Relaxed structures from a DFT study of interstitial H near the interface of amorphous Al2O3 on amorphous InGaZnO4

They can include metastable forms and reference structures, such as a clean host or a free molecule. Learned potentials proposed many of the starting structures, and made any amorphous part.

A periodic cell (Al104Ga40HIn40O316Zn40, net moment 1 μB), relaxed in HSE06:
541
Lattice="11 11 0 -11 11 0 0 0 25.6374" pbc="T T T"
O -3.422 9.463 0.216
O 7.578 9.463 0.216
O 0.263 9.904 0.227
O 0.262 20.905 0.228
Ga -2.697 3.753 0.303
Ga -2.695 14.753 0.302
In 2.585 3.951 0.487
In 2.585 14.95 0.485
O -5.3 7.194 0.639
O 5.7 7.194 0.639
Zn -4.088 11.226 0.65
Zn 6.91 11.225 0.649
Zn -7.458 11.546 0.666
Zn 3.543 11.545 0.665
In -1.593 9.069 1.045
In -1.594 20.07 1.046
O -2.019 5.325 1.079
In -0.046 6.13 1.147
In -7.422 7.518 1.058
In 3.578 7.518 1.059
O 1.39 7.707 1.109
Ga -5.312 16.31 1.066
O -2.018 16.326 1.077
Ga 5.687 16.309 1.065
In -0.045 17.13 1.147
O 1.39 18.707 1.109
O -5.161 14.221 1.169
O 5.84 14.22 1.169
O 3.836 5.398 1.279
O 3.835 16.398 1.277
O -1.918 2.682 1.611
Zn -0.009 2.881 1.616
O -7.66 9.807 1.577
O 3.34 9.806 1.576
O -7.943 13.209 1.634
O 3.057 13.209 1.632
O -1.918 13.683 1.61
Zn -0.008 13.881 1.614
O 0.388 0.952 1.723
O 0.389 11.951 1.721
Zn -9.538 9.639 1.819
Zn 1.462 9.639 1.818
O 0.92 4.469 2.182
O 0.921 15.468 2.181
O -5.188 11.284 2.318
O 5.81 11.283 2.317
O -1.34 7.529 2.516
O -2.192 10.557 2.479
O 8.809 10.556 2.483
O -1.342 18.529 2.517
Ga -5.183 13.104 2.564
Ga 5.816 13.103 2.563
O -4.622 5.564 2.854
Zn -2.558 5.796 2.935
O -4.62 16.565 2.855
Zn -2.558 16.795 2.932
O -6.708 7.699 3.066
O 4.294 7.699 3.067
Ga -0.627 11.284 3.083
Ga 10.373 11.284 3.085
Ga -8.15 13.017 3.433
Ga 2.85 13.017 3.431
Zn -2.144 2.852 3.519
O 0.414 9.717 3.486
In -6.727 9.874 3.458
In 4.275 9.875 3.457
Zn -2.143 13.854 3.519
O 0.414 20.716 3.487
O 1.072 6.71 3.703
O 1.07 17.709 3.701
O -3.831 13.045 3.813
O 7.169 13.043 3.813
Ga -0.247 7.968 3.946
O -6.394 13.66 3.878
O 4.606 13.659 3.877
Ga -0.25 18.967 3.947
Ga 1.357 4.866 3.965
Zn -5.998 15.67 3.98
Zn 5.001 15.668 3.978
Ga 1.356 15.866 3.963
In -3.617 10.903 4.127
In 7.385 10.903 4.131
O -8.093 11.342 4.122
O 2.908 11.341 4.118
O -1.698 4.544 4.263
Zn 2.89 7.11 4.266
In -4.988 7.325 4.282
In 6.015 7.327 4.284
O -1.699 15.547 4.262
Zn 2.887 18.109 4.263
O 1.646 3 4.364
O -4.97 9.381 4.398
O 6.03 9.383 4.399
O 1.647 14 4.364
O -0.882 1.448 4.484
O -0.881 12.449 4.481
O 3.216 5.173 4.564
O 3.216 16.173 4.561
O -3.109 6.898 5.001
Zn -9.386 10.173 5.031
Zn 1.615 10.174 5.03
O -3.108 17.902 5.007
O -8.027 8.823 5.124
O 2.975 8.824 5.125
O -2.252 10.07 5.5
O 8.749 10.071 5.507
Ga -5.299 13.399 5.506
Ga 5.7 13.398 5.506
O -4.828 15.2 5.527
O 6.172 15.199 5.526
Zn 0.131 2.955 5.673
O -0.377 8.108 5.738
Zn 0.132 13.955 5.674
O -0.375 19.109 5.739
O 0.86 4.909 5.884
O -4.434 11.868 5.933
O 6.568 11.87 5.937
O 0.859 15.909 5.882
In -2.759 5.004 5.954
In -2.757 16.007 5.954
O -5.946 6.836 6.119
O 5.054 6.837 6.118
In 2.789 4.034 6.375
In 2.79 15.034 6.371
In -1.228 11.537 6.486
In 9.773 11.537 6.493
In -2.35 8.226 6.562
O -6.863 13.321 6.586
O 4.136 13.321 6.585
In -2.347 19.229 6.57
Zn 0.278 6.541 6.718
O -10.176 10.734 6.724
O 0.824 10.735 6.722
Zn 0.279 17.54 6.717
In -7.132 8.294 6.931
In 3.871 8.297 6.932
O -1.267 2.599 7.037
O -1.266 13.597 7.034
Zn -8.257 11.938 7.114
Zn 2.741 11.939 7.117
O 1.493 2.534 7.188
O 1.494 13.537 7.189
O -6.848 10.39 7.293
O 4.152 10.393 7.295
Zn -5.369 5.397 7.385
O -1.611 6.308 7.365
Zn -5.367 16.396 7.382
O -1.609 17.308 7.366
O 1.729 7.697 7.611
O 1.73 18.695 7.612
In -4.626 10.815 7.665
In 6.372 10.819 7.671
O -3.569 4.434 7.785
O -3.942 8.809 7.799
O 7.059 8.815 7.806
O -3.566 15.434 7.785
Ga 0.821 9.312 7.921
Ga 0.82 20.309 7.921
O 3.99 4.494 8.003
O 3.987 15.495 8.001
O -2.56 11.42 8.146
O 8.439 11.423 8.153
In -2.907 13.558 8.508
In 8.087 13.559 8.512
Ga -6.583 13.718 8.562
Ga 4.413 13.72 8.56
O -0.864 9.065 8.655
O -4.913 12.891 8.655
O 6.083 12.892 8.655
O -0.865 20.061 8.654
In 0.24 3.02 8.81
In 0.248 14.02 8.816
Zn -2.444 5.514 9.011
O -6.801 8.325 9.024
O 4.201 8.329 9.024
Zn -2.439 16.513 9.012
O -7.66 12.165 9.113
O 3.338 12.168 9.115
Ga -7.109 10.22 9.186
Ga 3.89 10.222 9.188
O -5.086 6.111 9.278
O 5.916 6.112 9.273
O -9.021 9.769 9.349
O 1.979 9.77 9.35
O -0.032 1.093 9.545
O -0.024 12.093 9.548
O -1.562 3.794 9.636
Zn 2.251 7.597 9.577
In -4.703 8.138 9.638
In 6.297 8.138 9.642
O -1.556 14.795 9.633
Zn 2.253 18.595 9.579
O -5.291 10.375 9.773
O 5.704 10.383 9.783
O 1.651 3.912 10.015
In -1.623 10.924 9.98
In 9.369 10.927 9.989
O 1.664 14.904 10.02
Zn -9.329 11.513 10.137
Zn 1.676 11.512 10.149
O -2.676 7.06 10.224
Ga -1.019 7.912 10.152
O -2.673 18.058 10.225
Ga -1.014 18.909 10.153
Ga 4.695 5.3 10.364
O 0.48 6.93 10.397
O -6.497 14.442 10.374
O 4.511 14.44 10.373
Ga 4.698 16.297 10.374
O 0.485 17.928 10.401
Zn -4.842 12.225 10.548
Zn 6.139 12.237 10.555
O -2.895 12.502 10.582
O 8.091 12.502 10.591
O 3.218 6.437 10.763
O 3.219 17.434 10.77
Ga 2.851 3.039 11.185
Ga 2.862 14.03 11.193
O -1.258 9.377 11.314
O -1.255 20.375 11.314
In 1.167 5.334 11.608
In 1.187 16.33 11.612
In -1.812 2.845 11.742
O -8.836 12.431 11.71
O 2.177 12.423 11.723
In -1.807 13.844 11.741
O -7.615 9.366 11.865
O 3.381 9.366 11.862
O -5.558 5.934 12.033
O 5.441 5.935 12.025
Zn -3.461 6.274 11.975
Ga -6.775 7.522 11.99
Ga 4.222 7.523 11.984
O -5.105 8.485 11.96
O 5.892 8.488 11.955
Zn -3.458 17.269 11.973
O -5.706 12.199 12.232
O 5.257 12.216 12.241
O -0.062 3.694 12.269
O -0.057 14.697 12.264
O -2.888 4.519 12.402
Zn -6 10.326 12.427
Zn 4.992 10.331 12.421
O -2.883 15.517 12.402
O 2.829 4.287 12.508
O 2.84 15.27 12.517
O -0.873 1.091 12.799
O -0.87 12.097 12.804
Ga 0.947 1.272 13.07
Ga -1.208 8.939 13.113
Ga 0.952 12.273 13.077
Ga -1.208 19.936 13.113
O -2.702 7.753 13.217
O -2.704 18.756 13.213
Ga -8.712 9.114 13.349
Ga 2.287 9.113 13.349
Zn 4.352 4.909 13.435
O 0.543 8.28 13.435
Zn 4.351 15.903 13.445
O 0.543 19.28 13.439
O 3.273 7.356 13.523
O 3.27 18.358 13.526
O 0.583 5.618 13.654
Ga 5.935 13.038 13.698
Ga -5.091 13.055 13.705
H -7.429 13.392 13.734
O 0.594 16.615 13.656
Ga -4.312 8.431 13.773
Ga 6.684 8.433 13.766
O -3.229 13.186 13.791
O 7.786 13.184 13.783
O -9.459 10.756 13.929
O 1.54 10.753 13.932
O 5.872 14.84 14.028
O -5.12 14.862 14.038
Al 0.058 3.999 14.057
Al -3.247 4.058 14.065
O -4.753 10.177 14.09
O 6.244 10.182 14.08
Al 0.061 14.997 14.051
Al -3.239 15.056 14.067
O 1.023 2.545 14.345
O 1.024 13.547 14.346
O -1.514 9.939 14.601
O 9.487 9.936 14.603
Al 0.648 6.984 14.663
Al 0.65 17.982 14.666
O -1.556 3.816 14.849
In -1.703 12.073 14.795
In 9.302 12.067 14.794
O -1.549 14.809 14.848
O -3.527 5.577 15.047
O -3.516 16.577 15.048
O -7.891 9.23 15.125
O 3.11 9.227 15.123
O -5.253 7.602 15.231
O 5.748 7.6 15.224
Al -7.352 7.506 15.339
Al 3.65 7.504 15.336
O 4.132 5.696 15.359
O 5.319 12.449 15.381
O -5.659 12.454 15.406
O 4.132 16.698 15.36
O -0.798 7.239 15.618
O -0.797 18.237 15.62
Al -9.051 10.44 15.672
Al 1.951 10.438 15.674
Al -4.803 10.928 15.686
Al 6.185 10.929 15.678
Al -5.165 5.684 15.831
O 1.979 6.773 15.754
Al -5.161 16.674 15.821
O 1.98 17.774 15.758
O 3.08 3.406 15.871
O 3.081 14.407 15.856
Al 1.406 2.529 16.101
O 0.674 4.271 16.121
Al 2.457 5.054 16.105
Al -2.36 6.492 16.065
Al -1.17 8.976 16.06
Al 1.413 13.53 16.097
O 0.676 15.271 16.131
Al 2.458 16.052 16.105
Al -2.36 17.493 16.073
Al -1.167 19.973 16.061
O -3.164 11.308 16.235
O 7.823 11.318 16.224
O -8.756 12.004 16.326
O 2.247 12.002 16.324
O -2.809 8.246 16.373
O 8.193 8.25 16.375
O 0.465 9.665 16.386
Al -6.394 13.76 16.438
Al 4.603 13.759 16.424
O 0.465 20.666 16.386
O -0.468 1.877 16.456
O -0.463 12.876 16.462
Al -1.171 3.577 16.669
Al -1.162 14.577 16.669
O -5.463 9.749 16.805
O 5.534 9.747 16.8
O -5.245 15.099 16.79
O 5.755 15.098 16.784
Al -4.488 8.213 16.937
Al 6.512 8.211 16.933
O -2.066 5.143 17.204
O -2.915 13.807 17.247
O 8.082 13.808 17.247
O -2.062 16.141 17.206
O -7.035 7.666 17.301
O 3.965 7.664 17.3
O -4.339 6.386 17.368
O -4.332 17.385 17.361
Al -3.71 4.321 17.626
Al -3.706 15.32 17.626
O -8.273 10.164 17.704
O 2.727 10.162 17.701
Al -6.809 9.313 17.85
Al 4.191 9.311 17.848
Al -3.095 12.154 17.783
Al 7.902 12.153 17.778
O 2.524 5.219 17.874
O -6.706 12.933 17.948
O 4.3 12.93 17.937
O 2.529 16.218 17.874
O 1.536 2.58 18.076
Al 0.982 9.582 18.096
O 1.542 13.579 18.076
Al 0.983 20.583 18.096
Al -8.368 12.055 18.158
Al 2.636 12.055 18.154
Al 2.736 6.882 18.342
Al 2.736 17.882 18.342
O -0.68 3.514 18.504
O -0.676 14.514 18.506
Al 1.147 4.311 18.635
O 1.375 7.948 18.575
O -0.807 9.094 18.578
Al 1.149 15.31 18.63
O 1.376 18.949 18.575
O -0.806 20.095 18.577
Al -0.112 1.795 18.656
O -4.269 8.49 18.72
O 6.728 8.488 18.716
O -4.511 11.538 18.654
O 6.49 11.534 18.651
Al -0.108 12.793 18.65
O -10.131 11.208 18.841
O 0.87 11.207 18.84
O -1.67 11.816 18.76
O 9.328 11.814 18.755
O 0.114 5.751 18.899
O 0.117 16.751 18.899
Al -3.796 6.781 19.15
Al -3.796 17.779 19.146
Al -1.543 5.05 19.215
Al -1.54 16.049 19.214
O -3.535 4.742 19.335
O -2.06 6.833 19.334
Al -0.308 7.439 19.284
O -3.535 15.742 19.335
O -2.059 17.833 19.331
Al -0.307 18.439 19.283
Al -5.882 12.507 19.482
Al 5.121 12.507 19.476
O 4.549 9.35 19.632
O -6.45 9.351 19.634
Al -1.517 10.306 19.66
Al 9.483 10.306 19.658
Al -4.62 9.967 19.793
Al 6.38 9.965 19.79
O 3.467 6.742 19.95
O -7.664 11.883 19.898
O 3.342 11.884 19.891
O 3.468 17.744 19.95
O 1.874 4.251 20.346
O 1.874 15.251 20.344
O -5.046 6.388 20.357
O 5.954 6.387 20.354
O 0.449 1.919 20.456
O -3.007 10.172 20.505
O 7.993 10.169 20.502
O 0.451 12.917 20.454
O -5.014 13.804 20.46
O 5.986 13.803 20.457
Al -6.15 7.767 20.738
Al 4.85 7.766 20.737
Al -10.029 11.203 20.726
Al 0.969 11.202 20.725
Al -4.845 15.624 20.79
Al 6.154 15.624 20.79
O -1.231 4.707 20.945
O -8.943 9.758 20.854
O 2.06 9.76 20.854
Al -7.251 10.463 20.949
Al 3.752 10.466 20.945
O -5.429 11.354 20.884
O 5.572 11.353 20.881
O -1.232 15.708 20.944
O 0.104 7.476 21.009
O 0.102 18.476 21.009
Al 2.951 5.478 21.056
O -0.562 10.378 21.092
Al 2.951 16.478 21.055
O -0.563 21.382 21.091
Al 1.301 3.007 21.475
O -4.799 8.786 21.454
O 6.201 8.786 21.453
Al 1.302 14.007 21.472
O 4.375 4.573 21.64
O 4.375 15.572 21.639
Al 0.058 5.78 21.807
Al 1.66 8.173 21.771
Al -4.401 12.664 21.816
Al 6.599 12.663 21.814
Al 0.059 16.78 21.806
Al 1.658 19.172 21.771
O -7.383 8.256 22
O 3.616 8.252 22.001
Al -3.409 9.62 22.131
Al 7.591 9.62 22.129
O 1.828 17.287 22.149
O 1.827 6.286 22.151
O -2.739 13.347 22.249
O 8.261 13.346 22.248
O -3.815 4.854 22.306
O -3.814 15.854 22.306
Al -2.129 4.201 22.391
Al -2.129 15.201 22.39
O -10.004 11.469 22.538
O 0.995 11.468 22.538
O -8.312 13.457 22.503
O 2.688 13.456 22.501
O 0.441 3.982 22.635
O 0.442 14.983 22.633
O -7.139 10.936 22.755
O 3.862 10.936 22.752
Al -0.396 10.24 22.873
Al -6.856 14.363 22.912
Al 4.144 14.362 22.91
Al -0.396 21.241 22.873
O -1.945 9.075 22.986
O 9.055 9.075 22.985
O -4.007 11.107 23.003
O 6.993 11.106 23.001
O -1.213 5.938 23.085
O -5.393 13.39 23.126
O 5.607 13.39 23.124
O -1.212 16.938 23.085
O 0.761 8.855 23.272
Al -8.536 11.854 23.305
Al 2.464 11.853 23.303
O 0.76 19.856 23.272
O -5.963 6.459 23.6
O 5.037 6.458 23.601
Al -6.851 7.923 23.626
Al 4.149 7.921 23.626
Al -4.421 5.76 23.71
Al -5.65 10.842 23.721
Al 5.35 10.841 23.719
Al -4.42 16.76 23.71
Al -1.717 7.461 23.754
Al -1.716 18.462 23.753
Al -2.302 12.724 23.864
Al 8.697 12.724 23.864
O -1.688 3.542 24.198
O -3.415 7.162 24.185
O -5.633 9.137 24.237
O 5.367 9.136 24.236
O -1.013 11.528 24.178
O 9.987 11.529 24.177
O -1.687 14.542 24.197
O -3.414 18.162 24.185
Al 0.099 3.924 24.324
Al 0.1 14.924 24.322
O -6.937 14.475 24.678
O 4.063 14.475 24.676
O 2.832 8.053 24.757
O 2.832 19.055 24.756
Al 1.042 8.392 25.004
O -8.863 11.53 24.961
O 2.138 11.529 24.96
Al -5.286 13.645 25.019
Al 5.714 13.644 25.018
Al 1.042 19.393 25.004
O -4.307 4.614 25.102
O -4.306 15.614 25.103
O 1 5.121 25.219
O -0.733 7.658 25.22
Al -4.443 8.218 25.181
Al 6.557 8.218 25.18
O -5.807 11.811 25.214
O 5.192 11.811 25.212
O -3.498 12.958 25.174
O 7.501 12.958 25.174
O 1 16.121 25.218
O -0.732 18.659 25.221
O 0.567 2.561 25.329
O 0.569 13.561 25.327
Al 0.43 0.736 25.491
Al 0.431 11.736 25.489
